Relaxed structures from a DFT study of Sb on As's site at the coherent twin boundary on (111) in BAs (F-43m); a rotation twin

They can include metastable forms, forms that only their symmetry keeps from distorting, and reference structures, such as a clean host or a free molecule. Many lattices were held, and may come from another functional. Learned potentials proposed many of the starting structures, and made any amorphous part.

A periodic cell with the fault and a point defect at one site (143 As, 144 B and 1 Sb atoms), relaxed in r2SCAN:
288
Lattice="10.1538 -5.8623 0 0 11.7246 0 0 0 33.2042" pbc="T T T"
As 5.076 -2.931 2.049
As 8.461 -2.932 2.049
As 3.384 -0.013 2.019
As 6.771 -0.002 2.049
As 1.68 2.937 2.019
As 5.087 2.937 2.019
As 8.46 2.93 2.049
As 0 5.862 2.049
As 3.384 5.864 2.049
As 6.768 5.861 2.049
As 10.151 5.861 2.049
As 1.692 8.794 2.049
B 3.384 1.954 2.61
B 6.768 -3.909 2.742
B 1.689 -0.976 2.741
B 5.079 -0.976 2.741
B 8.463 -0.979 2.743
B -0.001 1.951 2.742
B 6.769 1.951 2.741
B 1.694 4.886 2.742
B 5.074 4.886 2.741
B 8.459 4.884 2.743
B -0.001 7.816 2.742
B 3.384 7.818 2.743
As 10.122 -3.916 4.821
As 5.097 -1 4.821
As 8.464 -0.98 4.817
As 6.798 1.946 4.821
Sb 3.383 1.954 4.815
As 10.152 1.954 4.818
As 1.682 4.914 4.821
As 5.084 4.914 4.821
As 8.455 4.882 4.817
As 3.383 7.821 4.817
As 6.768 7.816 4.818
As 1.669 10.724 4.821
B 3.383 -1.952 5.512
B 6.782 -1.969 5.51
B 8.48 0.972 5.51
B 0.001 3.906 5.512
B 6.765 3.906 5.511
B 10.139 3.893 5.51
B 8.44 6.834 5.51
B 1.685 6.858 5.51
B 5.081 6.858 5.51
B 1.586 0.916 5.552
B 5.181 0.916 5.552
B 3.383 4.029 5.552
As 6.771 -1.957 7.585
As 10.151 -1.954 7.584
As 1.669 0.964 7.603
As 5.096 0.964 7.603
As 8.463 0.974 7.585
As 3.383 3.932 7.603
As 6.768 3.908 7.583
As 10.149 3.905 7.585
As 1.69 6.843 7.585
As 5.075 6.843 7.585
As 8.456 6.837 7.585
As 3.383 9.769 7.584
B 5.077 -2.93 8.277
B 8.46 -2.935 8.277
B 3.383 -0.002 8.273
B 6.78 -0.008 8.294
B 1.689 2.932 8.273
B 5.077 2.932 8.273
B 8.46 2.928 8.277
B 0.001 5.863 8.277
B 3.383 5.876 8.294
B 6.765 5.863 8.277
B 10.14 5.855 8.295
B 1.689 8.794 8.277
As 5.076 -2.93 10.371
As 8.46 -2.934 10.371
As 3.383 -0.001 10.369
As 6.775 -0.005 10.38
As 1.69 2.931 10.369
As 5.076 2.931 10.369
As 8.46 2.929 10.371
As 0 5.862 10.371
As 3.383 5.87 10.38
As 6.766 5.862 10.371
As 10.145 5.858 10.38
As 1.69 8.794 10.371
B 3.383 -1.954 11.065
B 6.769 -1.957 11.07
B 10.152 -1.955 11.065
B 1.689 0.976 11.065
B 5.077 0.976 11.065
B 8.463 0.976 11.07
B 3.383 3.909 11.065
B 6.768 3.907 11.065
B 10.151 3.905 11.07
B 1.689 6.842 11.07
B 5.077 6.842 11.07
B 8.457 6.838 11.07
As 3.384 -1.954 13.134
As 6.769 -1.956 13.137
As 1.691 0.977 13.134
As 5.076 0.977 13.134
As 8.462 0.977 13.137
As -0.001 3.907 13.134
As 3.384 3.908 13.133
As 6.768 3.908 13.134
As 10.153 3.906 13.137
As 1.69 6.84 13.137
As 5.077 6.84 13.137
As 8.459 6.839 13.137
B 10.153 -3.909 13.824
B 1.691 -0.978 13.824
B 5.076 -0.978 13.824
B 8.461 -0.978 13.825
B 3.384 1.954 13.823
B 6.769 1.953 13.824
B 1.691 4.885 13.824
B 5.076 4.885 13.824
B 8.46 4.884 13.825
B -0.001 7.816 13.829
B 3.384 7.817 13.825
B 6.768 7.816 13.829
As 6.769 -3.909 15.898
As 1.693 -0.977 15.895
As 5.077 -0.977 15.895
As 8.462 -0.978 15.896
As 0 1.953 15.895
As 3.385 1.954 15.895
As 6.769 1.954 15.895
As 1.692 4.885 15.895
As 5.077 4.885 15.895
As 8.461 4.884 15.896
As 0 7.816 15.898
As 3.385 7.816 15.896
B 5.077 -2.931 16.586
B 8.462 -2.932 16.586
B 0 -0.001 16.585
B 3.385 0 16.585
B 6.769 -0.001 16.585
B 1.692 2.93 16.585
B 5.077 2.93 16.585
B 8.461 2.93 16.586
B 0 5.861 16.586
B 3.385 5.862 16.585
B 6.769 5.861 16.586
B 1.693 8.793 16.586
As 5.077 -2.931 18.657
As 8.462 -2.932 18.657
As 0.001 0 18.657
As 3.385 0 18.657
As 6.77 0 18.657
As 1.693 2.931 18.657
As 5.077 2.931 18.657
As 8.462 2.931 18.657
As 0.001 5.862 18.657
As 3.385 5.862 18.657
As 6.77 5.862 18.657
As 1.693 8.793 18.657
B 8.462 -4.886 19.347
B 3.385 -1.954 19.347
B 6.77 -1.955 19.347
B 1.693 0.976 19.347
B 5.078 0.976 19.347
B 8.462 0.976 19.347
B 0.001 3.907 19.347
B 3.385 3.908 19.347
B 6.77 3.908 19.347
B 1.693 6.839 19.347
B 5.077 6.839 19.347
B 0.001 9.77 19.347
As 8.462 -4.886 21.418
As 3.385 -1.954 21.418
As 6.77 -1.954 21.418
As 1.693 0.977 21.418
As 5.078 0.977 21.418
As 8.462 0.977 21.418
As 0.001 3.908 21.418
As 3.385 3.908 21.418
As 6.77 3.908 21.418
As 1.693 6.839 21.418
As 5.078 6.839 21.418
As 0.001 9.77 21.418
B 6.77 -3.909 22.108
B 1.693 -0.977 22.108
B 5.077 -0.977 22.108
B 8.462 -0.977 22.108
B 0.001 1.954 22.108
B 3.385 1.954 22.108
B 6.77 1.954 22.108
B 1.693 4.885 22.108
B 5.078 4.885 22.108
B 8.462 4.885 22.108
B 0.001 7.816 22.108
B 3.385 7.816 22.108
As 6.77 -3.908 24.178
As 1.694 -0.977 24.178
As 5.078 -0.977 24.178
As 8.463 -0.977 24.178
As 0.001 1.954 24.178
As 3.386 1.954 24.178
As 6.77 1.954 24.178
As 1.693 4.885 24.178
As 5.078 4.885 24.178
As 8.463 4.885 24.178
As 0.001 7.816 24.178
As 3.386 7.816 24.178
B 5.078 -2.932 24.869
B 8.462 -2.931 24.869
B 0.001 0 24.869
B 3.386 0 24.869
B 6.77 0 24.869
B 1.693 2.931 24.869
B 5.078 2.931 24.869
B 8.463 2.931 24.869
B 0.001 5.862 24.869
B 3.386 5.862 24.869
B 6.77 5.862 24.869
B 1.693 8.793 24.869
As 5.078 -2.932 26.962
As 8.462 -2.931 26.962
As 0.002 0 26.96
As 3.386 0 26.962
As 6.77 0 26.961
As 1.693 2.931 26.962
As 5.078 2.931 26.962
As 8.463 2.931 26.962
As 0 5.862 26.962
As 3.386 5.861 26.961
As 6.771 5.862 26.962
As 1.693 8.793 26.962
B 6.77 -3.908 27.658
B 1.693 -0.978 27.657
B 5.078 -0.978 27.657
B 8.461 -0.976 27.656
B 0.001 1.954 27.656
B 3.386 1.954 27.658
B 6.771 1.954 27.656
B 1.693 4.885 27.656
B 5.078 4.886 27.656
B 8.464 4.886 27.656
B 0.001 7.816 27.658
B 3.386 7.815 27.656
As 6.77 -3.909 29.726
As 1.693 -0.978 29.724
As 5.078 -0.978 29.724
As 8.46 -0.976 29.723
As 0 1.954 29.724
As 3.386 1.954 29.726
As 6.771 1.954 29.724
As 1.692 4.885 29.724
As 5.079 4.885 29.724
As 8.465 4.886 29.723
As 0.001 7.816 29.726
As 3.385 7.813 29.723
B 8.462 -4.885 30.416
B 6.77 -1.954 30.416
B 10.15 -1.952 30.409
B 1.692 0.976 30.414
B 5.079 0.976 30.414
B 8.462 0.977 30.416
B 3.385 3.909 30.413
B 6.774 3.91 30.409
B 1.693 6.839 30.416
B 5.078 6.839 30.416
B 0.001 9.77 30.416
B 3.385 9.766 30.409
As 8.462 -4.885 32.489
As 6.769 -1.955 32.489
As 10.147 -1.951 32.477
As 1.691 0.976 32.484
As 5.079 0.976 32.484
As 8.462 0.977 32.489
As 3.385 3.91 32.484
As 6.776 3.912 32.477
As 1.692 6.839 32.489
As 5.078 6.839 32.489
As 0.001 9.77 32.489
As 3.385 9.762 32.477
B 5.077 -2.932 33.179
B 8.461 -2.931 33.179
B 0 -0.001 33.18
B 3.385 -0.014 33.16
B 6.77 -0.001 33.18
B 1.681 2.938 33.16
B 5.089 2.938 33.16
B 8.462 2.932 33.179
B 0 5.862 33.179
B 3.385 5.863 33.18
B 6.77 5.862 33.179
B 1.693 8.793 33.179

A periodic cell with the fault and a point defect at one site (143 As, 144 B and 1 Sb atoms), relaxed in r2SCAN:
288
Lattice="10.1538 -5.8623 0 0 11.7246 0 0 0 33.2042" pbc="T T T"
As 5.077 -2.931 2.051
As 8.462 -2.932 2.051
As 0 -0.001 2.051
As 3.385 0 2.052
As 6.769 -0.001 2.051
As 1.693 2.931 2.052
As 5.077 2.931 2.052
As 8.462 2.931 2.051
As 0 5.862 2.051
As 3.385 5.862 2.051
As 6.769 5.862 2.051
As 1.693 8.793 2.051
B 6.77 -3.909 2.74
B 1.693 -0.978 2.742
B 5.077 -0.978 2.742
B 8.462 -0.977 2.741
B 0.001 1.954 2.742
B 3.385 1.954 2.742
B 6.77 1.954 2.742
B 1.693 4.885 2.742
B 5.078 4.885 2.742
B 8.462 4.885 2.741
B 0.001 7.816 2.74
B 3.385 7.816 2.741
As 6.769 -3.909 4.81
As 1.693 -0.978 4.813
As 5.077 -0.978 4.813
As 8.462 -0.978 4.812
As 0 1.954 4.813
As 3.385 1.954 4.813
As 6.77 1.954 4.813
As 1.693 4.885 4.813
As 5.077 4.885 4.813
As 8.462 4.885 4.812
As 0 7.816 4.81
As 3.385 7.816 4.812
B 8.461 -4.885 5.501
B 3.385 -1.955 5.503
B 6.77 -1.956 5.501
B 1.693 0.977 5.503
B 5.078 0.976 5.503
B 8.463 0.977 5.501
B 0 3.908 5.502
B 3.385 3.908 5.503
B 6.77 3.908 5.502
B 1.692 6.84 5.501
B 5.078 6.84 5.501
B 0 9.769 5.501
As 3.385 -1.955 7.573
As 6.77 -1.956 7.571
As 1.692 0.976 7.573
As 5.078 0.976 7.573
As 8.463 0.977 7.571
As 0 3.908 7.573
As 3.385 3.909 7.573
As 6.77 3.908 7.572
As 1.692 6.84 7.571
As 5.078 6.84 7.571
As 8.46 6.839 7.571
As 0 9.769 7.571
B 5.078 -2.931 8.265
B 8.462 -2.932 8.265
B 3.385 -0.002 8.263
B 6.774 -0.003 8.259
B 1.692 2.931 8.263
B 5.079 2.931 8.263
B 8.462 2.93 8.265
B 0.001 5.862 8.265
B 3.385 5.866 8.259
B 6.769 5.862 8.265
B 10.15 5.86 8.259
B 1.692 8.794 8.265
As 6.777 -0.005 10.348
As 3.385 5.87 10.348
As 10.147 5.858 10.348
As 5.078 -2.931 10.359
As 8.462 -2.933 10.359
As 3.385 -0.002 10.355
As 1.691 2.932 10.355
As 5.079 2.932 10.355
As 8.462 2.93 10.359
As 0.002 5.862 10.359
As 6.769 5.862 10.359
As 1.692 8.794 10.359
B 1.681 0.97 11.036
B 5.089 0.97 11.036
B 3.385 3.921 11.036
B 3.385 -1.955 11.055
B 6.77 -1.955 11.055
B 8.463 0.976 11.055
B 0 3.908 11.055
B 6.77 3.908 11.055
B 1.693 6.84 11.055
B 5.077 6.84 11.055
B 8.461 6.838 11.054
B 0 9.77 11.054
As 8.462 -4.885 13.125
As 6.769 -1.955 13.125
As 10.153 -1.954 13.126
As 1.682 0.97 13.096
As 5.089 0.97 13.096
As 8.462 0.977 13.125
As 3.385 3.921 13.096
As 6.771 3.909 13.126
As 1.692 6.839 13.126
As 5.077 6.839 13.125
As 0.001 9.77 13.125
As 3.385 9.768 13.125
B 3.386 1.953 13.688
B 6.769 -3.909 13.818
B 1.695 -0.979 13.817
B 5.075 -0.979 13.817
B 8.46 -0.976 13.818
B 0 1.956 13.817
B 6.77 1.956 13.817
B 1.69 4.884 13.817
B 5.08 4.884 13.817
B 8.464 4.886 13.818
B 0 7.816 13.818
B 3.385 7.814 13.818
As 6.769 -3.908 15.893
As 10.123 -3.901 15.897
As 5.087 -1.008 15.897
As 8.458 -0.975 15.893
Sb 3.386 1.954 15.892
As 6.801 1.961 15.897
As 1.671 4.908 15.897
As 5.098 4.908 15.897
As 8.466 4.888 15.892
As 0.001 7.816 15.893
As 3.385 7.811 15.893
As 1.683 10.717 15.897
B 8.442 -2.927 16.585
B 3.384 -0.122 16.628
B 0.003 0.001 16.586
B 6.767 0.001 16.586
B 10.14 0.014 16.585
B 8.482 2.936 16.585
B 1.588 2.991 16.627
B 5.183 2.991 16.628
B 3.385 5.859 16.586
B 6.783 5.877 16.585
B 1.687 8.774 16.585
B 5.083 8.774 16.585
As 8.458 -2.93 18.661
As 0 -0.001 18.659
As 3.385 -0.025 18.681
As 6.771 -0.001 18.659
As 10.15 0.002 18.661
As 1.671 2.943 18.681
As 5.099 2.943 18.681
As 8.466 2.933 18.661
As 3.385 5.863 18.659
As 6.773 5.864 18.661
As 1.692 8.789 18.661
As 5.077 8.789 18.662
B 1.69 0.976 19.349
B 5.079 0.975 19.349
B 3.385 3.91 19.349
B 8.462 -4.884 19.352
B 6.767 -1.955 19.352
B 10.141 -1.947 19.37
B 8.461 0.979 19.352
B 6.782 3.915 19.37
B 1.691 6.838 19.352
B 5.078 6.837 19.352
B 0.002 9.77 19.352
B 3.385 9.755 19.37
As 8.463 -4.884 21.425
As 6.768 -1.954 21.425
As 10.147 -1.95 21.434
As 1.692 0.977 21.424
As 5.078 0.977 21.424
As 8.461 0.978 21.425
As 3.385 3.908 21.423
As 6.776 3.912 21.434
As 1.692 6.838 21.424
As 5.077 6.838 21.425
As 0.002 9.771 21.425
As 3.385 9.762 21.435
B 6.769 -3.909 22.114
B 1.693 -0.978 22.116
B 5.076 -0.978 22.116
B 8.457 -0.975 22.121
B -0.001 1.955 22.116
B 3.385 1.954 22.113
B 6.77 1.955 22.116
B 1.691 4.885 22.116
B 5.078 4.885 22.116
B 8.466 4.888 22.12
B 0 7.816 22.114
B 3.384 7.811 22.121
As 6.769 -3.908 24.185
As 1.692 -0.977 24.186
As 5.077 -0.977 24.186
As 8.459 -0.976 24.188
As 0 1.954 24.186
As 3.385 1.954 24.184
As 6.769 1.954 24.186
As 1.693 4.885 24.186
As 5.077 4.885 24.186
As 8.464 4.886 24.188
As 0 7.816 24.185
As 3.385 7.813 24.189
B 5.077 -2.932 24.877
B 8.461 -2.931 24.877
B 0.001 0 24.88
B 3.384 0 24.876
B 6.768 0 24.88
B 1.692 2.931 24.877
B 5.077 2.931 24.876
B 8.462 2.931 24.877
B -0.001 5.862 24.877
B 3.384 5.861 24.88
B 6.769 5.862 24.877
B 1.692 8.793 24.877
As 5.077 -2.931 26.97
As 8.461 -2.931 26.97
As 0 0 26.971
As 3.384 0 26.97
As 6.768 0 26.971
As 1.692 2.931 26.97
As 5.076 2.931 26.969
As 8.461 2.931 26.97
As 0 5.862 26.97
As 3.384 5.862 26.971
As 6.769 5.862 26.97
As 1.692 8.793 26.97
B 6.769 -3.908 27.665
B 1.692 -0.977 27.665
B 5.076 -0.977 27.665
B 8.461 -0.977 27.665
B 0 1.954 27.666
B 3.384 1.954 27.665
B 6.769 1.954 27.665
B 1.692 4.885 27.666
B 5.077 4.885 27.665
B 8.461 4.885 27.665
B 0 7.817 27.665
B 3.384 7.816 27.665
As 6.769 -3.908 29.733
As 1.693 -0.977 29.733
As 5.077 -0.977 29.733
As 8.461 -0.977 29.733
As 0 1.954 29.733
As 3.385 1.954 29.733
As 6.769 1.954 29.733
As 1.692 4.885 29.733
As 5.077 4.885 29.733
As 8.461 4.885 29.733
As 0 7.816 29.733
As 3.385 7.816 29.733
B 8.462 -4.885 30.423
B 3.385 -1.954 30.423
B 6.769 -1.954 30.423
B 1.692 0.977 30.423
B 5.077 0.977 30.423
B 8.461 0.977 30.423
B 0 3.908 30.423
B 3.385 3.908 30.423
B 6.769 3.908 30.423
B 1.693 6.839 30.423
B 5.077 6.839 30.423
B 0 9.771 30.423
As 8.462 -4.886 32.494
As 3.385 -1.954 32.494
As 6.769 -1.954 32.494
As 1.693 0.977 32.494
As 5.077 0.977 32.494
As 8.462 0.977 32.494
As 0 3.908 32.494
As 3.385 3.908 32.494
As 6.769 3.908 32.494
As 1.693 6.839 32.494
As 5.077 6.839 32.494
As 0 9.77 32.494
B 5.077 -2.931 33.184
B 8.462 -2.931 33.184
B 0.001 0 33.184
B 3.385 0 33.184
B 6.77 0 33.184
B 1.693 2.931 33.184
B 5.077 2.931 33.184
B 8.462 2.931 33.184
B 0 5.862 33.184
B 3.385 5.862 33.184
B 6.77 5.862 33.184
B 1.693 8.793 33.184

A periodic cell with the fault and a point defect at one site (143 As, 144 B and 1 Sb atoms), relaxed in r2SCAN:
288
Lattice="10.1538 -5.8623 0 0 11.7246 0 0 0 33.2042" pbc="T T T"
As 5.081 -2.933 2.054
As 8.452 -2.9 2.058
Sb -0.001 0.001 2.053
As 3.415 -0.006 2.058
As 6.768 0.001 2.055
As 5.072 2.929 2.054
As 8.439 2.91 2.058
As 1.7 2.962 2.058
As -0.001 5.869 2.054
As 3.384 5.863 2.055
As 6.738 5.856 2.058
As 1.713 8.772 2.058
B 6.772 -3.909 2.748
B 5.096 -0.981 2.747
B 8.455 -0.957 2.747
B 6.755 1.94 2.747
B 3.381 1.954 2.748
B 1.698 4.906 2.747
B 5.057 4.882 2.747
B -0.001 7.821 2.749
B 3.398 7.803 2.747
B 1.797 -1.037 2.789
B -0.001 2.077 2.79
B 8.356 4.826 2.789
As 6.768 -3.907 4.822
As 1.713 -0.988 4.842
As 5.081 -0.978 4.823
As 8.461 -0.971 4.823
As 0 1.98 4.842
As 3.385 1.956 4.822
As 6.765 1.953 4.823
As 1.692 4.891 4.823
As 5.073 4.885 4.823
As 8.44 4.874 4.842
As 0 7.817 4.822
As 3.388 7.815 4.823
B 8.46 -4.883 5.511
B 3.397 -1.96 5.531
B 6.772 -1.952 5.514
B 1.694 0.979 5.511
B 5.076 0.976 5.514
B 8.46 0.98 5.514
B 0 3.924 5.531
B 3.382 3.91 5.514
B 6.757 3.903 5.531
B 1.694 6.843 5.514
B 5.078 6.839 5.514
B 0 9.77 5.511
As 8.462 -4.884 7.584
As 3.392 -1.957 7.594
As 6.771 -1.953 7.586
As 1.693 0.979 7.584
As 5.076 0.977 7.586
As 8.461 0.98 7.586
As 0 3.918 7.594
As 3.384 3.909 7.586
As 6.762 3.905 7.594
As 1.693 6.842 7.586
As 5.078 6.84 7.586
As 0 9.772 7.584
B 5.082 -2.932 8.282
B 8.463 -2.929 8.277
B 0.001 0.001 8.274
B 3.386 0 8.277
B 6.77 0.001 8.277
B 1.692 2.934 8.277
B 5.073 2.93 8.282
B 8.461 2.933 8.277
B 0.001 5.869 8.282
B 3.385 5.864 8.277
B 6.769 5.863 8.277
B 1.694 8.795 8.277
As 5.08 -2.931 10.373
As 8.463 -2.93 10.37
As 0.002 0.001 10.368
As 3.386 0.001 10.37
As 6.771 0.001 10.37
As 1.694 2.933 10.37
As 5.076 2.931 10.373
As 8.463 2.932 10.37
As 0.001 5.866 10.373
As 3.386 5.863 10.37
As 6.771 5.863 10.37
As 1.694 8.795 10.37
B 8.463 -4.884 11.065
B 3.386 -1.953 11.065
B 6.771 -1.953 11.066
B 1.693 0.978 11.065
B 5.078 0.977 11.066
B 8.462 0.979 11.066
B 0.001 3.91 11.065
B 3.385 3.909 11.067
B 6.77 3.909 11.065
B 1.694 6.841 11.066
B 5.078 6.84 11.066
B 0.001 9.772 11.065
As 8.464 -4.884 13.133
As 3.387 -1.953 13.133
As 6.772 -1.953 13.134
As 1.694 0.978 13.133
As 5.079 0.977 13.134
As 8.463 0.978 13.134
As 0.002 3.909 13.133
As 3.386 3.909 13.134
As 6.771 3.909 13.133
As 1.695 6.841 13.134
As 5.079 6.84 13.134
As 0.002 9.772 13.133
B 6.771 -3.908 13.823
B 1.694 -0.976 13.823
B 5.079 -0.977 13.823
B 8.463 -0.976 13.823
B 0.002 1.955 13.823
B 3.386 1.955 13.823
B 6.771 1.955 13.823
B 1.694 4.886 13.823
B 5.079 4.886 13.823
B 8.463 4.886 13.823
B 0.002 7.817 13.823
B 3.387 7.817 13.823
As 6.771 -3.908 15.894
As 1.694 -0.977 15.894
As 5.079 -0.977 15.894
As 8.463 -0.977 15.894
As 0.002 1.954 15.894
As 3.386 1.954 15.894
As 6.771 1.954 15.894
As 1.694 4.885 15.894
As 5.079 4.885 15.894
As 8.463 4.885 15.894
As 0.002 7.817 15.894
As 3.387 7.817 15.894
B 5.079 -2.931 16.584
B 8.463 -2.931 16.584
B 0.002 0 16.584
B 3.386 0 16.584
B 6.771 0 16.584
B 1.694 2.931 16.584
B 5.078 2.931 16.584
B 8.463 2.931 16.584
B 0.002 5.862 16.584
B 3.386 5.862 16.584
B 6.771 5.862 16.584
B 1.694 8.794 16.584
As 5.078 -2.932 18.655
As 8.463 -2.932 18.655
As 0.001 -0.001 18.655
As 3.386 -0.001 18.655
As 6.77 -0.001 18.655
As 1.693 2.93 18.655
As 5.078 2.93 18.655
As 8.463 2.93 18.655
As 0.001 5.862 18.655
As 3.386 5.862 18.655
As 6.77 5.862 18.655
As 1.694 8.793 18.655
B 8.463 -4.886 19.345
B 3.386 -1.955 19.345
B 6.77 -1.955 19.345
B 1.693 0.976 19.345
B 5.078 0.976 19.345
B 8.463 0.976 19.345
B 0.001 3.907 19.345
B 3.386 3.907 19.345
B 6.77 3.907 19.345
B 1.693 6.839 19.345
B 5.078 6.839 19.345
B 0.001 9.77 19.345
As 8.462 -4.886 21.417
As 3.385 -1.955 21.417
As 6.77 -1.955 21.416
As 1.693 0.976 21.417
As 5.077 0.976 21.416
As 8.462 0.976 21.416
As 0.001 3.907 21.417
As 3.385 3.907 21.416
As 6.77 3.907 21.417
As 1.693 6.838 21.416
As 5.077 6.838 21.416
As 0.001 9.769 21.417
B 6.769 -3.909 22.106
B 1.693 -0.978 22.106
B 5.077 -0.978 22.106
B 8.462 -0.978 22.106
B 0 1.953 22.106
B 3.385 1.953 22.106
B 6.77 1.953 22.106
B 1.693 4.884 22.106
B 5.077 4.884 22.106
B 8.462 4.884 22.106
B 0 7.815 22.106
B 3.385 7.815 22.106
As 6.769 -3.909 24.176
As 1.693 -0.978 24.177
As 5.077 -0.978 24.176
As 8.461 -0.978 24.176
As 0 1.953 24.176
As 3.385 1.954 24.176
As 6.77 1.953 24.175
As 1.693 4.884 24.176
As 5.077 4.885 24.176
As 8.462 4.884 24.177
As 0 7.815 24.176
As 3.384 7.815 24.175
B 5.076 -2.931 24.866
B 8.461 -2.932 24.867
B 0 -0.001 24.868
B 3.385 -0.001 24.867
B 6.769 -0.001 24.868
B 1.693 2.93 24.867
B 5.078 2.931 24.866
B 8.461 2.93 24.867
B 0 5.86 24.866
B 3.385 5.861 24.868
B 6.769 5.862 24.867
B 1.692 8.792 24.867
As 5.074 -2.93 26.958
As 8.46 -2.931 26.96
As -0.001 -0.001 26.961
As 3.385 0 26.959
As 6.769 -0.001 26.961
As 1.693 2.931 26.96
As 5.079 2.932 26.958
As 8.461 2.929 26.959
As -0.001 5.859 26.958
As 3.384 5.862 26.961
As 6.768 5.862 26.959
As 1.692 8.792 26.959
B 6.765 -3.906 27.65
B 1.693 -0.978 27.654
B 5.076 -0.977 27.656
B 8.461 -0.978 27.656
B 0 1.955 27.654
B 3.388 1.956 27.65
B 6.769 1.954 27.656
B 1.692 4.884 27.656
B 5.077 4.885 27.656
B 8.46 4.884 27.654
B -0.001 7.811 27.65
B 3.384 7.816 27.656
As 6.762 -3.905 29.715
As 1.693 -0.978 29.722
As 5.076 -0.977 29.726
As 8.46 -0.978 29.726
As -0.001 1.956 29.721
As 3.39 1.958 29.715
As 6.769 1.954 29.726
As 1.692 4.885 29.726
As 5.076 4.886 29.726
As 8.459 4.884 29.722
As -0.001 7.809 29.715
As 3.383 7.816 29.726
B 8.449 -4.879 30.398
B 3.384 -1.955 30.416
B 6.768 -1.954 30.416
B 1.703 0.984 30.398
B 5.077 0.977 30.416
B 8.461 0.976 30.416
B -0.001 3.909 30.416
B 3.385 3.908 30.416
B 6.768 3.908 30.416
B 1.691 6.839 30.416
B 5.076 6.84 30.416
B -0.001 9.757 30.398
As 8.45 -4.879 32.461
As 3.386 -1.955 32.49
As 6.769 -1.954 32.49
As 1.702 0.984 32.461
As 5.075 0.977 32.49
As 8.46 0.978 32.49
As -0.001 3.911 32.49
As 3.383 3.909 32.49
As 6.766 3.908 32.49
As 10.153 3.896 32.461
As 1.691 6.841 32.49
As 5.077 6.839 32.49
B -0.001 0.001 33.053
B 5.078 -2.932 33.184
B 8.463 -2.929 33.182
B 3.384 -0.002 33.182
B 6.768 0 33.183
B 1.689 2.933 33.182
B 5.074 2.931 33.184
B 8.458 2.933 33.182
B -0.001 5.865 33.184
B 3.384 5.863 33.183
B 6.769 5.86 33.182
B 1.694 8.795 33.182
